Relaxed point defects in CuZn2GaTe4 (I-42m)

Each is one defect in a periodic cell, named by the atoms that it adds and removes. Nearby atoms may have rearranged, and its site needn't be the most stable one. Unless it was free, the lattice is the bulk crystal's, which may come from another functional.

Hg in place of one Ga atom (Cu6Ga5HgTe24Zn12, atomic moments summing to 0.8 μB), loosely relaxed in r2SCAN:
48
Lattice="3.0376 -9.1128 -6.0544 3.0376 9.1128 -6.0544 9.1128 -3.0376 6.0544" pbc="T T T"
Zn 6.1 -3.066 -9.119
Te 7.694 -1.63 -7.663
Te 4.443 1.621 -7.657
Te 4.53 -4.52 -7.562
Ga 6.061 -6.082 -6.061
Cu 9.09 -3.06 -6.078
Ga 12.113 -0.005 -6.06
Cu 15.163 -3.035 -6.039
Hg 6.081 -0.004 -6.004
Ga 6.086 6.056 -6.039
Te 4.52 -7.623 -4.571
Te 7.601 -4.522 -4.576
Te 13.692 -4.522 -4.551
Te 10.544 -1.543 -4.602
Te 4.551 4.481 -4.581
Te 4.413 -1.655 -4.484
Te 7.736 1.643 -4.467
Zn 6.091 -9.145 -3.068
Zn 3.003 -6.057 -3.062
Zn 12.114 -3.003 -3.059
Zn 9.102 -6.072 -3.037
Zn 6.028 -3.064 -2.995
Zn 3.015 -0.046 -2.992
Zn 9.124 0.011 -2.994
Zn 6.109 3.036 -2.99
Te 10.652 -10.654 -1.488
Te 7.55 -7.568 -1.515
Te 4.57 -4.631 -1.471
Te 10.657 -4.576 -1.514
Te 7.575 -1.508 -1.5
Te 4.577 1.49 -1.499
Te 10.673 1.5 -1.467
Te 7.588 4.594 -1.467
Te 1.464 -1.505 -1.444
Cu 6.115 -6.063 0.009
Cu 12.114 -6.098 -0.03
Ga 9.137 -3.027 0.003
Cu 6.094 0.004 -0.036
Cu 12.151 -0.006 -0.01
Ga 9.129 3.043 0.024
Te 10.621 -7.557 1.446
Te 4.626 -1.492 1.448
Te 7.591 -4.564 1.485
Te 10.68 -1.492 1.495
Te 7.562 1.487 1.477
Zn 9.119 -6.073 3.03
Zn 6.08 -3.032 3.023
Zn 9.115 -0.003 3.027

Pd in place of one Ga atom (Cu6Ga5PdTe24Zn12, charge -1, atomic moments summing to 1.5 μB), loosely relaxed in r2SCAN:
48
Lattice="3.0376 -9.1128 -6.0544 3.0376 9.1128 -6.0544 9.1128 -3.0376 6.0544" pbc="T T T"
Cu 6.068 -0.009 -12.091
Zn 6.12 -3.044 -9.078
Zn 9.079 -0.063 -9.047
Zn 6.03 2.997 -9.041
Te 4.524 -4.54 -7.555
Te 7.574 -1.565 -7.531
Te 4.523 1.496 -7.528
Ga 6.063 -6.103 -6.066
Cu 9.072 -3.029 -6.077
Cu 3.066 3.015 -6.074
Pd 6.109 0.026 -5.971
Ga 12.112 -0.016 -6.044
Ga 6.083 6.064 -6.045
Te 7.602 -4.543 -4.575
Te 4.484 -1.603 -4.638
Te 10.558 -1.549 -4.568
Te 4.55 4.503 -4.572
Te 4.524 -7.632 -4.549
Te 13.697 -4.534 -4.546
Te 7.696 1.624 -4.548
Zn 6.017 -3.018 -3.067
Zn 3.073 -0.068 -3.07
Zn 9.104 -6.078 -3.034
Zn 12.147 -2.996 -3.021
Zn 9.113 0.073 -3.037
Zn 6.15 3.035 -3.034
Te 10.651 -10.661 -1.476
Te 7.554 -7.572 -1.493
Te 4.579 -4.592 -1.489
Te 10.652 -4.59 -1.498
Te 1.495 -1.491 -1.475
Te 7.569 -1.486 -1.52
Te 4.589 1.489 -1.521
Te 10.686 1.5 -1.461
Te 7.573 4.607 -1.457
Cu 12.108 -6.122 0.004
Cu 6.114 -6.037 0.008
Ga 9.124 -3.018 -0.017
Cu 6.08 -0.001 -0.026
Ga 9.13 3.049 0.015
Te 10.633 -7.598 1.491
Te 7.595 -4.553 1.491
Te 4.594 -1.483 1.483
Te 10.676 -1.493 1.485
Te 7.566 1.484 1.478
Zn 9.122 -6.071 3.03
Zn 6.075 -3.033 3.027
Zn 9.115 -0.014 3.025

Pd in place of one Ga atom (Cu6Ga5PdTe24Zn12, charge +1, atomic moments summing to 1.5 μB), loosely relaxed in r2SCAN:
48
Lattice="3.0376 -9.1128 -6.0544 3.0376 9.1128 -6.0544 9.1128 -3.0376 6.0544" pbc="T T T"
Cu 6.069 0.002 -12.097
Zn 6.098 -3.046 -9.071
Zn 9.118 -0.024 -9.076
Te 7.636 -1.56 -7.557
Te 4.539 1.56 -7.567
Te 4.536 -4.531 -7.542
Cu 9.105 -3.04 -6.069
Pd 6.057 -0.025 -6.088
Ga 6.077 -6.087 -6.048
Cu 3.048 -3.033 -6.046
Cu 9.097 3.014 -6.036
Ga 6.076 6.075 -6.042
Te 4.53 -7.632 -4.56
Te 7.62 -4.523 -4.569
Te 13.709 -4.518 -4.552
Te 4.525 -1.555 -4.57
Te 10.585 -1.536 -4.577
Te 7.603 1.534 -4.59
Te 4.534 4.505 -4.581
Zn 3.037 -6.071 -3.032
Zn 9.118 -6.081 -3.028
Zn 6.06 -3.036 -3.019
Zn 12.143 -3.015 -3.013
Zn 3.039 -0.026 -3.021
Zn 9.089 0.01 -3.027
Zn 6.081 3.021 -3.022
Zn 12.158 3.037 -3.018
Te 10.661 -10.662 -1.487
Te 7.564 -7.565 -1.488
Te 4.584 -4.589 -1.48
Te 10.661 -4.584 -1.487
Te 1.482 -1.489 -1.475
Te 7.565 -1.496 -1.488
Te 4.583 1.484 -1.495
Te 10.657 1.483 -1.492
Te 7.565 4.584 -1.489
Ga 9.115 -9.112 0.004
Ga 9.104 -3.051 0.006
Cu 6.077 -0.002 -0.019
Cu 12.151 -0.021 -0.018
Ga 9.122 3.046 0.041
Te 10.666 -7.549 1.483
Te 7.553 -4.599 1.498
Te 4.599 -1.485 1.479
Te 10.664 -1.504 1.481
Te 7.566 1.477 1.484
Zn 6.074 -3.028 3.028
Zn 9.117 -0.003 3.034

Pd in place of one Ga atom (Cu6Ga5PdTe24Zn12, charge +3), relaxed in r2SCAN:
48
Lattice="3.0376 -9.1128 -6.0544 3.0376 9.1128 -6.0544 9.1128 -3.0376 6.0544" pbc="T T T"
Zn 9.141 -0.016 -9.062
Zn 6.103 -3.05 -9.045
Te 4.551 -4.54 -7.528
Te 7.675 -1.582 -7.508
Te 4.539 1.611 -7.524
Cu 9.148 -3.071 -6.05
Cu 3.071 -3.027 -6.051
Pd 6.057 -0.016 -6.129
Cu 9.076 3.015 -6.057
Cu 3.036 9.108 -6.051
Ga 6.085 -6.104 -6.018
Te 7.643 -4.53 -4.564
Te 4.57 -1.523 -4.6
Te 10.618 -1.537 -4.572
Te 7.568 1.525 -4.633
Te 4.524 4.521 -4.595
Te 4.521 -7.66 -4.549
Te 13.732 -4.516 -4.546
Zn 3.062 -6.061 -3.031
Zn 9.143 -6.087 -3.016
Zn 6.094 -3.043 -3.032
Zn 12.171 -3.029 -2.988
Zn 3.036 -0.007 -3.03
Zn 9.089 -0.014 -3.043
Zn 6.052 3.036 -3.026
Te 10.672 -10.663 -1.489
Te 7.573 -7.561 -1.478
Te 4.586 -4.563 -1.487
Te 10.676 -4.576 -1.473
Te 1.488 -1.481 -1.496
Te 7.551 -1.484 -1.492
Te 4.585 1.482 -1.497
Te 10.639 1.492 -1.519
Te 7.575 4.57 -1.508
Ga 9.144 -9.106 0.005
Ga 9.091 -3.05 0
Ga 3.038 -3.018 0.012
Cu 6.071 0.003 -0.017
Cu 12.114 0.008 -0.01
Ga 9.126 3.049 0.049
Te 10.695 -7.531 1.492
Te 7.538 -4.612 1.494
Te 4.6 -1.474 1.482
Te 10.656 -1.497 1.474
Te 7.565 1.484 1.479
Zn 9.12 -6.074 3.035
Zn 6.075 -3.028 3.027
Zn 9.109 0.005 3.034

Pd in place of one Ga atom (Cu6Ga5PdTe24Zn12, charge -3), loosely relaxed in r2SCAN:
48
Lattice="3.0376 -9.1128 -6.0544 3.0376 9.1128 -6.0544 9.1128 -3.0376 6.0544" pbc="T T T"
Zn 6.199 -3.04 -9.074
Zn 9.072 -0.131 -9.063
Zn 5.942 3.002 -9.049
Te 4.534 -4.514 -7.55
Te 7.6 -1.558 -7.543
Te 4.516 1.516 -7.533
Ga 6.05 -6.103 -6.051
Cu 9.057 -3.046 -6.095
Cu 3.063 3.002 -6.089
Cu 15.149 -3.04 -5.99
Pd 6.055 -0.032 -6.028
Ga 12.085 -0.001 -6.022
Cu 9.102 2.991 -5.98
Ga 6.09 6.012 -6.041
Te 7.582 -4.527 -4.564
Te 4.498 -1.568 -4.564
Te 10.52 -1.55 -4.585
Te 7.613 1.507 -4.558
Te 4.561 4.456 -4.568
Te 4.515 -7.622 -4.525
Te 13.675 -4.54 -4.501
Zn 9.083 -6.066 -3.02
Zn 5.936 -3.032 -3.031
Zn 12.142 -2.912 -3.018
Zn 3.054 -0.128 -3.026
Zn 9.09 0.092 -3.033
Zn 6.198 2.989 -3.035
Zn 12.152 3.026 -3.004
Zn 9.117 6.071 -3.021
Te 10.644 -10.65 -1.463
Te 7.533 -7.587 -1.507
Te 4.564 -4.666 -1.464
Te 10.658 -4.569 -1.508
Te 7.579 -1.52 -1.514
Te 4.568 1.487 -1.507
Te 1.458 -1.513 -1.41
Te 10.675 1.492 -1.438
Te 7.582 4.598 -1.448
Cu 12.145 -6.062 0.001
Ga 9.129 -3.03 0.008
Cu 6.098 -0.002 -0.04
Ga 9.145 3.063 0.007
Te 10.626 -7.545 1.451
Te 7.578 -4.587 1.497
Te 4.622 -1.507 1.45
Te 10.685 -1.503 1.512
Te 7.566 1.495 1.483
Zn 9.128 -0.007 3.034

Pd in place of one Ga atom (Cu6Ga5PdTe24Zn12, charge -2, atomic moments summing to 0.8 μB), loosely relaxed in r2SCAN:
48
Lattice="3.0376 -9.1128 -6.0544 3.0376 9.1128 -6.0544 9.1128 -3.0376 6.0544" pbc="T T T"
Zn 6.147 -3.04 -9.104
Zn 9.093 -0.072 -9.1
Zn 6.001 3.015 -9.092
Te 4.526 -4.506 -7.562
Te 7.574 -1.512 -7.6
Te 4.56 1.493 -7.59
Ga 6.067 -6.079 -6.083
Cu 9.03 -2.99 -6.103
Ga 12.101 0.006 -6.054
Cu 3.109 2.968 -6.083
Ga 6.089 6.027 -6.052
Cu 15.155 -3.03 -6.013
Pd 6.081 -0.003 -6.024
Cu 9.131 3.029 -6.008
Te 4.534 -7.607 -4.571
Te 7.583 -4.511 -4.578
Te 4.478 -1.58 -4.563
Te 10.536 -1.529 -4.591
Te 4.564 4.474 -4.566
Te 13.671 -4.537 -4.544
Te 7.664 1.566 -4.544
Zn 9.088 -6.055 -3.038
Zn 5.952 -3.028 -3.03
Zn 12.133 -2.955 -3.043
Zn 3.044 -0.115 -3.019
Zn 9.097 0.08 -3.022
Zn 6.182 3.006 -3.025
Zn 12.152 3.025 -3.009
Te 10.651 -10.645 -1.484
Te 7.541 -7.567 -1.516
Te 4.57 -4.648 -1.475
Te 10.657 -4.571 -1.511
Te 7.575 -1.512 -1.514
Te 4.579 1.489 -1.517
Te 1.457 -1.509 -1.424
Te 10.697 1.47 -1.44
Te 7.563 4.623 -1.449
Cu 12.128 -6.073 0.004
Ga 9.129 -3.026 0
Cu 6.093 0 -0.039
Ga 9.13 3.049 -0.005
Te 4.612 -1.5 1.45
Te 10.623 -7.559 1.457
Te 7.587 -4.573 1.499
Te 10.686 -1.505 1.503
Te 7.56 1.497 1.475
Zn 6.075 -3.034 3.027
Zn 9.127 0.002 3.017

Pd in place of one Ga atom (Cu6Ga5PdTe24Zn12, atomic moments summing to 0.8 μB), loosely relaxed in r2SCAN:
48
Lattice="3.0376 -9.1128 -6.0544 3.0376 9.1128 -6.0544 9.1128 -3.0376 6.0544" pbc="T T T"
Zn 6.088 -3.077 -9.126
Zn 9.086 -0.046 -9.077
Zn 6.048 3.009 -9.073
Te 4.522 -4.531 -7.555
Te 7.538 -1.562 -7.601
Te 4.539 1.469 -7.593
Ga 6.065 -6.086 -6.064
Cu 9.045 -2.988 -6.087
Ga 12.129 0.001 -6.053
Cu 3.089 2.964 -6.079
Cu 3.042 -3.033 -6.031
Cu 15.18 -3.043 -6.049
Pd 6.141 0.048 -6.05
Cu 9.108 3.03 -6.031
Ga 6.08 6.061 -6.043
Te 4.525 -7.631 -4.568
Te 7.601 -4.52 -4.576
Te 13.694 -4.53 -4.568
Te 4.544 -1.541 -4.613
Te 10.553 -1.524 -4.577
Te 4.558 4.477 -4.582
Te 7.646 1.585 -4.492
Zn 9.096 -6.074 -3.033
Zn 6.031 -3.016 -3.034
Zn 12.12 -3.023 -3.048
Zn 3.083 -0.052 -3.03
Zn 9.111 0.051 -2.988
Zn 6.135 3.055 -2.982
Te 10.655 -10.657 -1.484
Te 7.542 -7.572 -1.495
Te 4.578 -4.601 -1.487
Te 10.652 -4.595 -1.494
Te 1.498 -1.492 -1.475
Te 7.571 -1.499 -1.489
Te 4.594 1.497 -1.497
Te 10.706 1.48 -1.448
Te 7.567 4.631 -1.439
Ga 9.118 -3.044 0.007
Cu 6.075 -0.007 -0.017
Ga 9.124 3.04 0.028
Te 10.657 -7.565 1.483
Te 7.568 -4.587 1.502
Te 4.594 -1.491 1.482
Te 10.681 -1.51 1.495
Te 7.559 1.482 1.482
Zn 9.127 -6.076 3.038
Zn 6.075 -3.03 3.03
Zn 9.117 -0.009 3.025

Pd in place of one Ga atom (Cu6Ga5PdTe24Zn12, charge +2, atomic moments summing to 0.7 μB), relaxed in r2SCAN:
48
Lattice="3.0376 -9.1128 -6.0544 3.0376 9.1128 -6.0544 9.1128 -3.0376 6.0544" pbc="T T T"
Zn 6.083 3.02 -9.051
Zn 6.088 -3.048 -9.046
Zn 9.117 -0.03 -9.043
Te 4.533 -4.552 -7.532
Te 7.639 -1.593 -7.499
Te 4.517 1.565 -7.506
Pd 6.065 -0.021 -6.085
Ga 6.073 -6.114 -6.037
Cu 9.127 -3.073 -6.05
Ga 12.163 -0.02 -6.038
Cu 3.037 9.104 -6.049
Te 7.626 -4.547 -4.568
Te 4.52 -1.564 -4.627
Te 10.598 -1.554 -4.56
Te 7.608 1.561 -4.629
Te 4.53 4.529 -4.588
Te 4.52 -7.661 -4.538
Te 13.722 -4.515 -4.543
Zn 6.085 -3.031 -3.052
Zn 3.04 -0.006 -3.059
Zn 9.104 0.025 -3.052
Zn 9.122 -6.103 -3.022
Zn 12.157 -3.034 -2.98
Zn 6.079 3.042 -3.04
Te 10.667 -10.669 -1.486
Te 7.569 -7.577 -1.466
Te 4.581 -4.56 -1.494
Te 10.653 -4.6 -1.478
Te 1.487 -1.474 -1.509
Te 7.553 -1.47 -1.514
Te 4.588 1.48 -1.518
Te 10.649 1.507 -1.503
Te 7.574 4.577 -1.495
Cu 6.071 -6.065 -0.008
Cu 12.139 -6.106 0.014
Ga 3.031 -3.008 0.003
Ga 9.095 -3.031 -0.017
Cu 6.066 0 -0.025
Cu 12.127 0.019 -0.012
Ga 9.12 3.051 0.054
Te 10.668 -7.574 1.507
Te 7.556 -4.581 1.486
Te 4.592 -1.473 1.487
Te 10.656 -1.488 1.462
Te 7.561 1.471 1.48
Zn 9.116 -6.068 3.026
Zn 6.074 -3.024 3.028
Zn 9.108 -0.004 3.032

Tl in place of one Zn atom (Cu6Ga6Te24TlZn11, charge +1), loosely relaxed in r2SCAN:
48
Lattice="3.0376 -9.1128 -6.0544 3.0376 9.1128 -6.0544 9.1128 -3.0376 6.0544" pbc="T T T"
Zn 6.052 -3.044 -9.09
Zn 9.115 -0.035 -9.067
Tl 6.074 3.019 -9.075
Te 4.514 -4.534 -7.556
Te 7.603 -1.565 -7.55
Te 4.402 1.442 -7.428
Ga 6.113 -6.064 -6.128
Cu 9.101 -3.045 -6.062
Ga 12.09 -0.039 -6.112
Ga 6.093 -0.053 -6.017
Cu 9.146 3.007 -6.013
Ga 6.048 6.112 -6.004
Te 4.601 -7.736 -4.709
Te 7.612 -4.543 -4.586
Te 13.689 -4.54 -4.585
Te 4.512 -1.583 -4.562
Te 10.58 -1.549 -4.578
Te 7.616 1.539 -4.568
Te 4.522 4.527 -4.561
Zn 9.099 -6.098 -3.059
Zn 12.11 -3.079 -3.078
Zn 6.112 -3.018 -3.055
Zn 3.036 -0.012 -3.039
Zn 9.111 0.003 -3.028
Zn 6.083 3.04 -3.035
Zn 12.103 3.033 -3.001
Zn 9.095 6.066 -3.034
Te 10.639 -10.666 -1.509
Te 7.534 -7.565 -1.516
Te 10.625 -4.592 -1.518
Te 1.489 -1.517 -1.511
Te 7.571 -1.479 -1.494
Te 4.602 1.475 -1.526
Te 10.647 1.475 -1.479
Te 7.553 4.586 -1.494
Te 4.685 -4.503 -1.372
Cu 12.108 6.028 -0.06
Cu 12.151 -6.057 -0.044
Ga 9.097 -3.043 -0.013
Cu 6.076 0.002 -0.014
Cu 12.107 0.014 0.05
Ga 9.095 3.036 -0.018
Te 10.558 -7.489 1.372
Te 7.565 -4.579 1.503
Te 4.595 -1.473 1.494
Te 10.633 -1.51 1.499
Te 7.559 1.486 1.468
Zn 9.093 0.002 3.016

Tl in place of one Zn atom (Cu6Ga6Te24TlZn11, charge -1), relaxed in r2SCAN:
48
Lattice="3.0376 -9.1128 -6.0544 3.0376 9.1128 -6.0544 9.1128 -3.0376 6.0544" pbc="T T T"
Tl 5.152 1.962 -10.012
Zn 6.102 -2.994 -9.063
Te 4.566 -4.508 -7.537
Te 7.625 -1.494 -7.526
Te 4.346 1.44 -7.146
Ga 6.231 -6.04 -6.144
Cu 3.101 -2.944 -6.097
Cu 9.154 -2.959 -6.042
Ga 6.088 -0.025 -5.937
Te 4.894 -7.743 -4.763
Te 7.653 -4.46 -4.582
Te 7.704 1.561 -4.57
Te 13.693 -4.51 -4.538
Te 4.581 -1.615 -4.484
Te 10.633 -1.475 -4.545
Te 4.567 4.597 -4.536
Zn 9.077 -6.068 -3.071
Zn 6.165 3.079 -3.088
Zn 6.169 -9.186 -3.041
Zn 3.062 -0.017 -3.028
Zn 9.115 0.006 -2.986
Zn 6.011 -3.185 -2.896
Zn 12.119 -3.024 -2.905
Te 7.499 -7.516 -1.55
Te 4.406 -4.76 -1.612
Te 4.698 1.513 -1.591
Te 10.599 -4.595 -1.499
Te 1.515 -1.514 -1.497
Te 7.57 -1.528 -1.486
Te 7.586 4.618 -1.464
Te 10.623 -10.604 -1.434
Te 10.666 1.51 -1.447
Cu 6.024 -5.992 -0.07
Ga 3.123 -3.104 -0.081
Ga 9.066 -8.927 -0.004
Ga 9.101 -3.042 0.037
Cu 0.035 -0.01 -0.025
Cu 6.095 0 -0.027
Ga 9.117 3.058 0.021
Cu 12.044 0.101 0.207
Te 10.59 -7.32 1.399
Te 7.518 -4.576 1.492
Te 4.641 -1.537 1.455
Te 7.562 1.497 1.485
Te 10.586 -1.491 1.587
Zn 9.08 -6.022 3.036
Zn 6.102 -3.019 3.039
Zn 9.07 0.025 3.091

Tl in place of one Zn atom (Cu6Ga6Te24TlZn11, atomic moments summing to 0.7 μB), loosely relaxed in r2SCAN:
48
Lattice="3.0376 -9.1128 -6.0544 3.0376 9.1128 -6.0544 9.1128 -3.0376 6.0544" pbc="T T T"
Zn 6.055 -3.052 -9.093
Zn 9.094 -0.019 -9.101
Tl 6.072 3.002 -9.059
Te 4.524 -4.542 -7.552
Te 7.597 -1.558 -7.561
Te 4.321 1.363 -7.346
Ga 6.121 -6.092 -6.124
Cu 9.097 -3.04 -6.069
Ga 12.062 0 -6.121
Ga 6.059 -0.072 -6.017
Cu 9.168 3.005 -5.98
Te 4.652 -7.796 -4.795
Te 7.6 -4.531 -4.59
Te 13.689 -4.539 -4.587
Te 10.58 -1.544 -4.585
Te 7.622 1.517 -4.585
Te 4.534 4.54 -4.574
Te 4.516 -1.614 -4.539
Zn 9.063 -6.098 -3.059
Zn 12.106 -3.076 -3.071
Zn 6.103 3.038 -3.072
Zn 6.115 -3.02 -3.006
Zn 3.042 -0.017 -3.036
Zn 9.127 0.012 -3.027
Zn 12.14 3.023 -3.036
Te 4.631 1.486 -1.551
Te 10.615 -10.659 -1.488
Te 7.484 -7.56 -1.537
Te 10.603 -4.594 -1.541
Te 1.505 -1.544 -1.527
Te 7.601 -1.463 -1.485
Te 10.665 1.49 -1.482
Te 7.555 4.583 -1.5
Te 4.755 -4.442 -1.288
Cu 12.155 -6.037 -0.069
Cu 12.101 5.998 -0.094
Ga 3.053 -2.987 0.05
Ga 9.106 -3.046 0
Cu 6.081 0.005 -0.016
Ga 9.099 3.035 -0.018
Cu 12.084 0.022 0.08
Te 10.502 -7.445 1.29
Te 7.576 -4.571 1.528
Te 4.611 -1.458 1.515
Te 10.612 -1.503 1.537
Te 7.555 1.493 1.478
Zn 6.063 -3.038 3.017
Zn 9.067 -0.003 3.049

Sn in place of one Te atom (Cu6Ga6SnTe23Zn12, charge +2), relaxed in r2SCAN:
48
Lattice="3.0376 -9.1128 -6.0544 3.0376 9.1128 -6.0544 9.1128 -3.0376 6.0544" pbc="T T T"
Zn 6.077 -3.055 -9.082
Zn 9.112 -0.139 -9.029
Zn 5.928 3.017 -9.042
Te 4.555 -4.501 -7.544
Te 7.588 -1.573 -7.512
Te 4.48 1.519 -7.504
Cu 9.127 -3.043 -6.055
Ga 6.016 -6.179 -6.011
Ga 6.076 0.011 -6.004
Ga 12.114 0.044 -6.019
Ga 6.11 6.046 -6.025
Sn 4.415 -7.738 -4.615
Te 7.612 -4.532 -4.619
Te 4.524 -1.559 -4.566
Te 10.589 -1.54 -4.578
Te 7.659 1.569 -4.592
Te 4.538 4.532 -4.574
Te 13.645 -4.562 -4.539
Zn 9.104 -6.059 -3.07
Zn 6.096 -3.054 -3.05
Zn 3.122 0.076 -3.053
Zn 6.122 3.054 -3.055
Zn 12.114 -3.034 -3.021
Zn 9.107 0.014 -3.031
Te 7.537 -7.565 -1.559
Te 4.568 -4.619 -1.552
Te 10.718 -10.565 -1.451
Te 10.645 -4.594 -1.506
Te 7.573 -1.494 -1.507
Te 1.588 -1.418 -1.452
Te 4.65 1.537 -1.517
Te 10.675 1.505 -1.504
Te 7.588 4.611 -1.502
Cu 11.983 5.915 -0.094
Cu 6.084 -6.064 -0.049
Cu 12.158 -6.062 -0.035
Ga 9.13 -3.022 -0.01
Cu 6.081 -0.007 -0.044
Cu 12.141 0.031 0.012
Ga 9.087 3.01 -0.019
Te 10.68 -7.516 1.466
Te 7.576 -4.578 1.456
Te 4.633 -1.472 1.476
Te 10.671 -1.474 1.478
Te 7.549 1.478 1.469
Zn 9.172 0.077 3.01
Zn 9.115 -6.003 3.082
Zn 6.15 -3.041 3.077

Co in place of one Ga atom (CoCu6Ga5Te24Zn12, atomic moments summing to 3.4 μB), relaxed in r2SCAN:
48
Lattice="3.0376 -9.1128 -6.0544 3.0376 9.1128 -6.0544 9.1128 -3.0376 6.0544" pbc="T T T"
Cu 6.072 -0.01 -12.097
Zn 6.114 -3.029 -9.055
Zn 9.108 -0.039 -9.062
Zn 6.052 3.023 -9.06
Te 4.539 -4.536 -7.542
Te 7.596 -1.515 -7.504
Te 4.554 1.522 -7.509
Cu 9.117 -3.04 -6.058
Co 6.058 -0.013 -6.068
Ga 6.071 -6.098 -6.05
Cu 3.056 -3.026 -6.046
Cu 9.099 3.016 -6.04
Ga 6.077 6.073 -6.048
Te 4.521 -7.634 -4.552
Te 7.616 -4.535 -4.572
Te 4.58 -1.508 -4.598
Te 10.606 -1.532 -4.576
Te 7.561 1.5 -4.619
Te 4.529 4.529 -4.571
Te 13.698 -4.524 -4.546
Zn 9.086 0.033 -3.058
Zn 6.094 3.021 -3.052
Zn 9.112 -6.081 -3.032
Zn 6.045 -3.041 -3.038
Zn 12.156 -2.998 -3.002
Zn 3.048 -0.044 -3.045
Te 10.665 -10.666 -1.482
Te 7.568 -7.57 -1.487
Te 4.578 -4.588 -1.481
Te 10.659 -4.583 -1.49
Te 1.49 -1.494 -1.48
Te 7.566 -1.492 -1.504
Te 4.583 1.487 -1.503
Te 10.654 1.489 -1.497
Te 7.572 4.575 -1.492
Ga 9.124 -9.104 0
Ga 9.098 -3.05 -0.007
Cu 6.073 -0.007 -0.015
Cu 12.145 -0.005 -0.006
Ga 9.125 3.035 0.022
Te 10.674 -7.552 1.497
Te 7.553 -4.597 1.494
Te 4.591 -1.49 1.484
Te 10.654 -1.51 1.48
Te 7.565 1.476 1.481
Zn 9.119 -6.071 3.031
Zn 6.077 -3.033 3.026
Zn 9.119 -0.011 3.029

Co in place of one Ga atom (CoCu6Ga5Te24Zn12, charge +2), relaxed in r2SCAN:
48
Lattice="3.0376 -9.1128 -6.0544 3.0376 9.1128 -6.0544 9.1128 -3.0376 6.0544" pbc="T T T"
Zn 6.093 -3.032 -9.023
Zn 9.127 -0.016 -9.026
Zn 6.101 3.015 -9.037
Te 4.551 -4.543 -7.511
Te 7.584 -1.499 -7.412
Te 4.62 1.494 -7.42
Co 6.07 -0.026 -6.115
Ga 6.087 -6.108 -6.016
Cu 9.144 -3.05 -6.047
Cu 3.094 -3.016 -6.023
Cu 9.055 2.989 -6.047
Ga 6.072 6.089 -6.04
Te 4.661 -1.428 -4.671
Te 7.492 1.41 -4.695
Te 7.644 -4.531 -4.559
Te 13.737 -4.523 -4.553
Te 10.644 -1.554 -4.55
Te 4.527 4.526 -4.57
Te 4.529 -7.664 -4.531
Zn 9.143 -6.089 -3.011
Zn 12.189 -3.053 -2.968
Zn 6.096 -3.029 -3.041
Zn 3.051 -0.007 -3.04
Zn 9.091 -0.027 -3.047
Zn 6.066 3.003 -3.045
Zn 12.161 3.024 -3.016
Te 10.678 -10.672 -1.483
Te 7.582 -7.568 -1.454
Te 4.592 -4.56 -1.484
Te 10.677 -4.588 -1.452
Te 1.504 -1.487 -1.505
Te 7.549 -1.487 -1.476
Te 4.591 1.471 -1.487
Te 10.645 1.472 -1.51
Te 7.568 4.559 -1.509
Ga 9.16 -9.111 0.019
Ga 9.082 -3.064 0.012
Cu 0.017 -0.008 0
Cu 6.06 -0.013 0.011
Cu 12.141 -0.014 0.004
Ga 9.127 3.037 0.04
Te 10.718 -7.553 1.519
Te 7.531 -4.633 1.501
Te 4.577 -1.485 1.514
Te 10.656 -1.509 1.478
Te 7.569 1.474 1.489
Zn 6.079 -3.037 3.032
Zn 9.116 0.002 3.041

Co in place of one Ga atom (CoCu6Ga5Te24Zn12, charge -2, atomic moments summing to 1.9 μB), relaxed in r2SCAN:
48
Lattice="3.0376 -9.1128 -6.0544 3.0376 9.1128 -6.0544 9.1128 -3.0376 6.0544" pbc="T T T"
Cu 6.067 -0.006 -12.08
Zn 6.164 -3.002 -9.045
Zn 9.056 -0.089 -9.034
Zn 5.999 2.982 -9.029
Te 4.528 -4.527 -7.562
Te 7.537 -1.482 -7.471
Te 4.606 1.46 -7.468
Ga 6.058 -6.097 -6.07
Cu 9.067 -3.01 -6.097
Cu 3.09 3.003 -6.098
Ga 12.112 -0.01 -6.04
Ga 6.09 6.052 -6.05
Co 6.089 0.006 -5.927
Te 7.604 -4.535 -4.585
Te 4.515 -1.558 -4.631
Te 10.575 -1.563 -4.564
Te 7.641 1.563 -4.6
Te 4.54 4.517 -4.57
Te 4.531 -7.622 -4.549
Te 13.692 -4.533 -4.537
Zn 5.994 -3.017 -3.076
Zn 3.064 -0.085 -3.069
Zn 9.088 0.062 -3.068
Zn 6.144 3.013 -3.064
Zn 9.1 -6.07 -3.038
Zn 12.192 -2.951 -2.98
Zn 12.156 3.03 -3.02
Te 10.655 -10.658 -1.478
Te 7.557 -7.578 -1.504
Te 4.582 -4.6 -1.494
Te 10.661 -4.582 -1.504
Te 1.485 -1.499 -1.464
Te 7.567 -1.498 -1.518
Te 4.579 1.488 -1.521
Te 10.67 1.48 -1.479
Te 7.564 4.595 -1.478
Cu 6.099 -6.062 0.013
Cu 12.124 -6.106 0.005
Ga 9.127 -3.024 -0.017
Cu 6.081 0.003 -0.025
Ga 9.142 3.058 -0.012
Te 10.64 -7.588 1.486
Te 7.587 -4.566 1.488
Te 4.591 -1.484 1.478
Te 10.677 -1.49 1.48
Te 7.572 1.496 1.47
Zn 6.074 -3.035 3.025
Zn 9.122 -0.01 3.018
